Relaxed structures from a DFT study of one Al atom on free-standing monolayer 1H-MoS2 with O in place of one S of the upper face

They can include metastable forms and reference structures, such as a clean host or a free molecule. Learned potentials proposed many of the starting structures, and made any amorphous part.

A slab (AlMo27OS53, net moment 1 μB), relaxed in r2SCAN+rVV10:
82
Lattice="14.2758 8.2421 0 -14.2758 8.2421 0 0 0 17" pbc="T T F"
Al -1.692 0.975 6.004
S -14.237 8.22 7.626
S -4.793 2.767 7.848
S -1.599 2.778 7.813
S 1.623 2.754 7.815
S 11.071 8.237 7.814
S -11.086 8.257 7.825
S -1.575 13.701 7.816
S 1.581 13.714 7.826
S -9.516 5.493 7.862
S -6.355 5.508 7.88
S -3.186 5.507 7.869
S 0.009 5.51 7.858
S 3.182 5.501 7.877
S 6.344 5.497 7.884
S -7.93 8.247 7.878
S -4.762 8.246 7.888
S -1.589 8.241 7.884
S 1.588 8.243 7.884
S 4.753 8.243 7.888
S 7.913 8.246 7.87
S -9.5 10.996 7.87
S -6.345 10.987 7.884
S -3.173 10.978 7.877
S 0.002 10.97 7.869
S 3.168 10.986 7.877
S 6.328 10.991 7.88
S -4.768 13.72 7.859
Mo -1.515 0.875 9.298
Mo 1.536 0.893 9.315
Mo -0.006 14.707 9.316
Mo 0.025 3.645 9.375
Mo -6.357 3.67 9.426
Mo -3.194 3.655 9.399
Mo 3.174 3.652 9.413
Mo 6.348 3.665 9.437
Mo -11.126 6.423 9.385
Mo -7.945 6.418 9.43
Mo -4.763 6.411 9.436
Mo -1.587 6.397 9.425
Mo 1.588 6.405 9.429
Mo 4.76 6.41 9.44
Mo 7.942 6.416 9.425
Mo -9.53 9.162 9.416
Mo -6.35 9.159 9.442
Mo -3.172 9.157 9.44
Mo -0.001 9.153 9.436
Mo 3.168 9.161 9.442
Mo 6.341 9.16 9.436
Mo 9.513 9.18 9.4
Mo -4.754 11.906 9.429
Mo -1.576 11.909 9.413
Mo 1.576 11.913 9.416
Mo 4.745 11.912 9.43
Mo -3.145 14.639 9.376
O 0 0 10.353
S -1.558 2.674 10.898
S 1.556 2.676 10.927
S -11.186 8.256 10.928
S 11.181 8.254 10.898
S -1.54 13.798 10.928
S 1.532 13.8 10.928
S -4.752 2.743 10.967
S 4.749 2.741 10.979
S -9.554 5.515 10.968
S -6.358 5.499 10.986
S -3.171 5.468 10.975
S 0.004 5.453 10.962
S 3.167 5.476 10.984
S 6.357 5.5 10.988
S -7.957 8.246 10.987
S -4.76 8.24 10.996
S -1.586 8.228 10.988
S 1.582 8.234 10.992
S 4.759 8.244 10.996
S 7.954 8.254 10.976
S -6.34 10.996 10.993
S -3.159 11.003 10.984
S 0 11 10.979
S 3.155 11.009 10.986
S 6.334 10.998 10.986
S -4.721 13.754 10.963

A slab (AlMo27OS53, net moment 1 μB), relaxed in r2SCAN+rVV10:
82
Lattice="14.2758 8.2421 0 -14.2758 8.2421 0 0 0 17" pbc="T T F"
Al 1.671 0.969 6.003
S 14.217 8.209 7.626
S -1.645 2.742 7.816
S 1.575 2.766 7.815
S 4.771 2.755 7.848
S -11.093 8.224 7.813
S 11.064 8.245 7.826
S -1.604 13.702 7.826
S 1.552 13.688 7.815
S -6.366 5.485 7.885
S -3.204 5.489 7.878
S -0.032 5.498 7.859
S 3.163 5.495 7.87
S 6.333 5.496 7.88
S 9.493 5.481 7.863
S -7.935 8.234 7.87
S -4.775 8.231 7.889
S -1.611 8.231 7.885
S 1.566 8.228 7.885
S 4.74 8.234 7.889
S 7.907 8.235 7.878
S -6.35 10.979 7.88
S -3.191 10.973 7.878
S -0.025 10.958 7.871
S 3.151 10.965 7.878
S 6.322 10.974 7.885
S 9.477 10.984 7.87
S 4.745 13.708 7.859
Mo 1.492 0.862 9.298
Mo 12.716 9.123 9.316
Mo -0.017 14.694 9.316
Mo -3.197 3.64 9.414
Mo -0.048 3.633 9.376
Mo 3.173 3.643 9.399
Mo 6.335 3.658 9.427
Mo -7.964 6.404 9.425
Mo -4.782 6.398 9.441
Mo -1.61 6.393 9.43
Mo 1.564 6.386 9.426
Mo 4.741 6.399 9.437
Mo 7.922 6.406 9.431
Mo 11.103 6.411 9.386
Mo -6.364 9.148 9.436
Mo -3.191 9.149 9.443
Mo -0.022 9.141 9.438
Mo 3.15 9.144 9.441
Mo 6.328 9.147 9.443
Mo 9.507 9.149 9.416
Mo -9.535 9.169 9.399
Mo -4.767 11.9 9.431
Mo -1.599 11.901 9.416
Mo 1.553 11.896 9.414
Mo 4.731 11.894 9.43
Mo 7.905 11.895 9.437
Mo 3.122 14.627 9.375
O 14.252 8.229 10.354
S -1.579 2.664 10.929
S 1.536 2.661 10.897
S -11.203 8.242 10.897
S 11.164 8.244 10.929
S -1.555 13.788 10.928
S 1.518 13.785 10.928
S 4.73 2.731 10.967
S -0.026 5.441 10.963
S -6.379 5.488 10.989
S -3.189 5.464 10.985
S 3.149 5.455 10.976
S 6.335 5.487 10.987
S 9.531 5.503 10.969
S -7.977 8.241 10.975
S -4.782 8.232 10.997
S -1.605 8.222 10.994
S 1.563 8.216 10.989
S 4.738 8.228 10.997
S 7.934 8.234 10.987
S -6.357 10.986 10.987
S -3.178 10.997 10.987
S -0.023 10.988 10.98
S 3.137 10.991 10.984
S 6.317 10.984 10.993
S 9.504 10.971 10.98
S 4.699 13.742 10.962

A slab (AlMo27OS53, net moment 1 μB), relaxed in r2SCAN+rVV10:
82
Lattice="14.2758 8.2421 0 -14.2758 8.2421 0 0 0 17" pbc="T T F"
Al 0.005 1.97 5.98
S -0.002 16.458 7.651
S -1.62 2.746 7.835
S 1.617 2.746 7.837
S -11.085 8.243 7.845
S 11.083 8.243 7.843
S -1.58 13.707 7.848
S 1.578 13.707 7.849
S -6.351 5.5 7.908
S -3.192 5.503 7.897
S -0.001 5.511 7.867
S 3.189 5.503 7.896
S 6.349 5.501 7.907
S -7.929 8.245 7.9
S -4.763 8.244 7.913
S -1.591 8.243 7.905
S 1.589 8.243 7.905
S 4.761 8.245 7.913
S 7.926 8.245 7.9
S -9.49 10.996 7.888
S -6.338 10.988 7.908
S -3.175 10.983 7.902
S -0.001 10.971 7.893
S 3.172 10.983 7.902
S 6.336 10.988 7.908
S 9.489 10.996 7.889
S -4.765 13.728 7.886
S 4.763 13.729 7.887
Mo -12.744 9.112 9.332
Mo 12.74 9.114 9.33
Mo -0.001 14.697 9.348
Mo -0.003 3.649 9.385
Mo -3.19 3.656 9.437
Mo 3.19 3.657 9.437
Mo -1.588 6.4 9.444
Mo 1.586 6.399 9.444
Mo -9.529 9.164 9.435
Mo 9.527 9.162 9.435
Mo -1.578 11.91 9.44
Mo 1.575 11.91 9.44
Mo -3.15 14.653 9.406
Mo 3.147 14.653 9.407
Mo 6.35 3.665 9.458
Mo -7.943 6.416 9.455
Mo -4.763 6.411 9.462
Mo 4.761 6.411 9.462
Mo 7.94 6.416 9.454
Mo -6.35 9.158 9.466
Mo -3.173 9.158 9.464
Mo -0.002 9.153 9.457
Mo 3.17 9.158 9.464
Mo 6.348 9.159 9.465
Mo -4.752 11.909 9.456
Mo 4.75 11.91 9.456
Mo 7.924 11.907 9.458
O -0.003 16.475 10.375
S -1.555 2.677 10.931
S 1.554 2.678 10.93
S -11.186 8.252 10.944
S 11.184 8.251 10.944
S -0.001 5.448 10.976
S -6.356 5.498 11.014
S -3.169 5.474 11.003
S 3.168 5.474 11.003
S 6.354 5.499 11.013
S -7.959 8.248 11.008
S -4.762 8.241 11.02
S -1.584 8.228 11.01
S 1.582 8.228 11.01
S 4.759 8.241 11.02
S 7.956 8.247 11.008
S -9.526 10.982 11.001
S -6.339 10.996 11.016
S -3.16 11.004 11.01
S -0.002 10.996 11.003
S 3.157 11.004 11.01
S 6.337 10.996 11.016
S 9.524 10.981 11.001
S -4.725 13.754 10.992
S -1.538 13.794 10.956
S 1.536 13.794 10.957
S 4.722 13.754 10.993

A slab (AlMo27OS53, net moment 1 μB), relaxed in r2SCAN+rVV10:
82
Lattice="14.2758 8.2421 0 -14.2758 8.2421 0 0 0 17" pbc="T T F"
S -14.009 8.162 6.756
S 7.649 8.086 6.95
S -10.917 8.196 6.923
S -1.572 2.834 7.022
S 1.686 2.753 6.964
S -9.421 5.449 6.998
S 6.256 5.407 7.019
S -6.269 5.454 7.038
S 0.021 5.523 7.024
S 3.153 5.481 7.023
S 9.442 5.452 7.038
S -3.125 5.692 6.962
S 10.8 8.134 6.981
S -7.835 8.203 7.009
S 4.664 8.205 7.031
S -4.716 8.289 7.037
S -1.551 8.325 7.029
S 1.567 8.257 7.027
S -9.477 10.944 7.007
S -6.33 10.97 7.025
S -3.141 11.036 7.034
S 0.02 11.033 7.021
S 3.203 10.971 7.019
S 6.378 10.956 7.039
S 1.687 13.681 6.95
S -1.558 13.807 7.011
S 9.62 10.911 7.099
Al -0.692 0.897 8.522
Mo -11.014 6.387 8.52
Mo -12.464 9.104 8.454
Mo 0.167 14.659 8.471
Mo 3.21 3.629 8.563
Mo 0.116 3.67 8.556
Mo -3.08 4.028 8.596
Mo 7.783 6.322 8.592
Mo -7.857 6.38 8.574
Mo 1.584 6.423 8.586
Mo 4.705 6.365 8.593
Mo 11.036 6.38 8.572
Mo -4.713 6.464 8.597
Mo -1.554 6.509 8.593
Mo 9.086 8.869 8.595
Mo -9.428 9.103 8.556
Mo 6.228 9.103 8.597
Mo -6.307 9.158 8.589
Mo -3.134 9.215 8.596
Mo 0.019 9.214 8.59
Mo 3.134 9.154 8.591
Mo 11.316 9.81 8.591
Mo -7.939 11.847 8.585
Mo -4.765 11.891 8.589
Mo 1.635 11.918 8.565
Mo 4.796 11.881 8.576
Mo 7.968 11.869 8.595
Mo -1.548 11.976 8.575
O -13.965 8.149 9.582
S 1.656 2.658 10.089
S -1.536 2.805 10.126
S -9.467 5.479 10.114
S -6.29 5.462 10.141
S 0.028 5.493 10.133
S 3.143 5.452 10.142
S -11.013 8.192 10.099
S -7.871 8.204 10.139
S -9.502 10.923 10.129
S 9.622 10.914 10.094
S 3.192 10.998 10.139
S 6.362 10.969 10.141
S -3.129 11.054 10.143
S 0.029 11.06 10.135
S -4.816 13.7 10.131
S 1.659 13.768 10.094
S -1.5 13.878 10.072
S 6.255 5.398 10.163
S -3.121 5.69 10.232
S 7.652 8.084 10.243
S 10.822 8.124 10.186
S 4.658 8.204 10.159
S -4.723 8.293 10.154
S -1.545 8.326 10.16
S 1.566 8.254 10.154
S -6.336 10.971 10.153

A slab (AlMo27OS53, net moment 1 μB), relaxed in r2SCAN+rVV10:
82
Lattice="14.2758 8.2421 0 -14.2758 8.2421 0 0 0 17" pbc="T T F"
S -11.069 8.284 5.922
S -9.53 5.517 7.68
S -6.36 5.508 7.736
S 6.328 5.487 7.725
S 9.507 5.494 7.716
S -4.76 8.236 7.743
S -1.599 8.23 7.746
S 1.564 8.218 7.749
S 4.738 8.24 7.721
S 7.921 8.247 7.712
S -7.928 8.259 7.734
S 11.122 8.262 7.718
S -9.552 10.96 7.715
S -6.348 10.978 7.743
S -3.18 10.985 7.733
S -0.024 10.974 7.732
S 3.143 10.985 7.722
S 6.326 10.996 7.709
S 9.5 10.996 7.731
S -1.587 13.74 7.729
S 1.526 13.729 7.712
S -1.609 2.735 7.777
S -3.187 5.484 7.756
S -0.029 5.459 7.785
S 3.156 5.479 7.764
S -14.062 8.264 7.781
S 1.573 2.754 7.853
Mo -11.554 8.918 7.887
Mo 3.146 14.589 9.211
Mo -3.207 3.651 9.315
Mo 3.198 3.675 9.348
Mo 6.338 3.662 9.293
Mo -7.962 6.433 9.278
Mo -4.771 6.409 9.302
Mo -1.609 6.412 9.318
Mo 1.569 6.396 9.32
Mo 4.751 6.42 9.289
Mo 7.921 6.416 9.269
Mo 11.095 6.42 9.27
Mo -6.332 9.146 9.312
Mo 12.679 9.14 9.305
Mo -9.405 9.193 9.336
Mo -3.179 9.157 9.299
Mo -0.018 9.153 9.299
Mo 3.158 9.159 9.284
Mo 6.33 9.164 9.268
Mo 9.503 9.156 9.275
Mo -4.763 11.909 9.284
Mo -1.599 11.907 9.29
Mo 1.556 11.903 9.282
Mo 4.737 11.915 9.263
Mo 7.903 11.905 9.277
Mo -0.046 14.666 9.295
Mo -0.087 3.667 9.392
Al 0.995 1.094 9.986
S -11.289 8.324 10.483
O -0.175 16.38 10.521
S -6.382 5.492 10.832
S 6.349 5.505 10.836
S 9.507 5.508 10.827
S 7.915 8.245 10.826
S 11.087 8.234 10.844
S 4.753 8.257 10.836
S -6.342 10.996 10.844
S -3.184 10.998 10.848
S -0.017 10.992 10.85
S 3.159 11.001 10.828
S 6.314 10.996 10.825
S 9.468 10.977 10.844
S -1.613 13.752 10.844
S 1.557 13.77 10.825
S 4.71 13.756 10.819
S -1.661 2.7 10.902
S -3.204 5.489 10.87
S -0.042 5.529 10.901
S 3.188 5.525 10.87
S -7.898 8.208 10.911
S -4.751 8.235 10.865
S 1.579 8.248 10.854
S -1.601 8.251 10.864
S -9.487 11.001 10.893
S 1.568 2.928 11.078

A slab (AlMo27OS53, net moment 1 μB), relaxed in r2SCAN+rVV10:
82
Lattice="14.2758 8.2421 0 -14.2758 8.2421 0 0 0 17" pbc="T T F"
S 13.518 7.897 6.224
S -11.289 8.046 6.786
Al 0.924 0.67 6.969
S -1.668 2.821 7.1
S 1.556 2.89 7.058
S 10.864 8.236 7.117
S -1.714 13.575 7.112
S 1.587 13.662 7.117
S -9.414 5.495 7.333
S -3.205 5.524 7.318
S -0.017 5.589 7.257
S 3.195 5.576 7.331
S 7.839 8.217 7.304
S -1.613 8.258 7.328
S 1.583 8.268 7.317
S -3.248 10.937 7.326
S -0.029 10.953 7.256
S 3.185 10.989 7.294
S 6.343 10.988 7.334
S 9.451 11.004 7.27
S -4.876 13.667 7.269
S 6.284 5.419 7.398
S -6.341 5.515 7.398
S -4.775 8.237 7.427
S 4.746 8.25 7.355
S -7.904 8.257 7.548
S -6.415 10.93 7.46
S -9.655 10.778 7.563
Mo 12.65 9.099 8.425
Mo -0.073 14.7 8.419
Mo -0.07 3.688 8.699
Mo -11.112 6.424 8.709
Mo 11.057 6.402 8.69
O -13.829 8.465 8.7
Mo -11.539 9.497 8.683
Mo -3.179 3.621 8.786
Mo 9.468 9.149 8.8
Mo -1.614 11.893 8.795
Mo 1.543 11.936 8.775
Mo 3.131 3.849 8.941
Mo -4.732 6.386 8.949
Mo -1.586 6.415 8.861
Mo 1.576 6.442 8.872
Mo 4.741 6.441 8.938
Mo 7.9 6.403 8.879
Mo -3.157 9.155 8.929
Mo -0.011 9.175 8.862
Mo 3.152 9.189 8.884
Mo 6.326 9.166 8.899
Mo -4.779 11.903 8.91
Mo 4.755 11.908 8.872
Mo 7.935 11.887 8.895
Mo 6.313 3.649 9.03
Mo -7.886 6.392 9.007
Mo -6.275 9.132 9.069
Mo -9.229 9.086 9.307
S -1.524 2.549 10.185
S 1.535 2.685 10.243
S 11.236 8.253 10.178
S -1.509 13.878 10.164
S 1.441 13.917 10.17
S -3.115 5.401 10.421
S -0.02 5.424 10.366
S 9.571 5.551 10.381
S -1.55 8.232 10.447
S 7.949 8.245 10.425
S 1.559 8.276 10.432
S 9.561 10.942 10.39
S -3.139 11.038 10.442
S 6.33 10.997 10.45
S -0.013 11.053 10.372
S 3.107 11.059 10.398
S 4.662 13.732 10.402
S -6.293 5.414 10.509
S 6.355 5.535 10.501
S 3.128 5.597 10.523
S -11.065 8.114 10.487
S -4.641 8.199 10.548
S 4.735 8.294 10.468
S 4.729 2.873 10.636
S -6.306 11.034 10.554
S -7.689 8.096 10.776

A slab (AlMo27OS53, net moment 1 μB), relaxed in r2SCAN+rVV10:
82
Lattice="14.2758 8.2421 0 -14.2758 8.2421 0 0 0 17" pbc="T T F"
S 0.006 16.479 6.268
S -4.764 2.75 6.397
S 1.605 2.742 6.369
S -1.593 2.756 6.367
S -9.513 5.491 6.391
S -6.344 5.496 6.406
S -3.176 5.487 6.404
S 0.007 5.494 6.393
S 3.181 5.49 6.404
S 6.351 5.493 6.407
S -7.929 8.242 6.402
S -4.755 8.238 6.409
S -1.583 8.236 6.407
S 1.592 8.237 6.405
S 4.763 8.239 6.409
S 7.936 8.247 6.404
S 11.092 8.242 6.368
S -11.098 8.256 6.368
S -9.505 10.988 6.399
S -6.34 10.985 6.405
S -3.165 10.982 6.404
S 0.006 10.977 6.399
S 3.172 10.986 6.402
S 6.344 10.986 6.406
S -4.755 13.729 6.393
S -1.574 13.721 6.369
S 1.576 13.723 6.368
Mo -1.557 0.899 7.857
Mo 1.56 0.9 7.882
Mo -3.176 3.646 7.946
Mo 0.018 3.645 7.929
Mo 3.176 3.647 7.95
Mo -11.119 6.419 7.924
Mo -9.525 9.156 7.949
Mo 9.531 9.169 7.947
Mo -1.571 11.908 7.95
Mo 1.584 11.91 7.949
Mo -3.149 14.644 7.929
Mo 0 14.68 7.882
Mo -6.346 3.663 7.96
Mo -7.936 6.412 7.954
Mo -4.757 6.406 7.963
Mo -1.582 6.398 7.955
Mo 1.589 6.403 7.955
Mo 4.764 6.406 7.962
Mo 7.943 6.411 7.955
Mo -6.344 9.155 7.962
Mo -3.167 9.154 7.962
Mo 0.005 9.152 7.96
Mo 3.174 9.157 7.962
Mo 6.349 9.157 7.962
Mo -7.925 11.902 7.96
Mo -4.752 11.905 7.955
Mo 4.754 11.907 7.954
O -0.009 0.006 9.021
S -4.755 2.745 9.512
S -1.546 2.695 9.488
S 1.572 2.697 9.486
S -9.538 5.506 9.496
S -6.351 5.497 9.513
S -3.167 5.475 9.508
S 0.007 5.469 9.498
S 3.173 5.48 9.509
S 6.356 5.494 9.512
S -11.159 8.243 9.476
S -7.943 8.24 9.51
S -4.755 8.239 9.517
S -1.581 8.231 9.512
S 1.59 8.233 9.514
S 4.763 8.239 9.517
S 7.95 8.246 9.508
S 11.169 8.232 9.488
S -9.515 10.981 9.509
S -6.337 10.989 9.514
S -3.16 10.994 9.509
S 0.008 10.99 9.509
S 3.167 10.999 9.51
S 6.339 10.992 9.513
S -4.734 13.742 9.498
S -1.551 13.771 9.486
S 1.557 13.781 9.476
Al -0.609 0.352 10.732
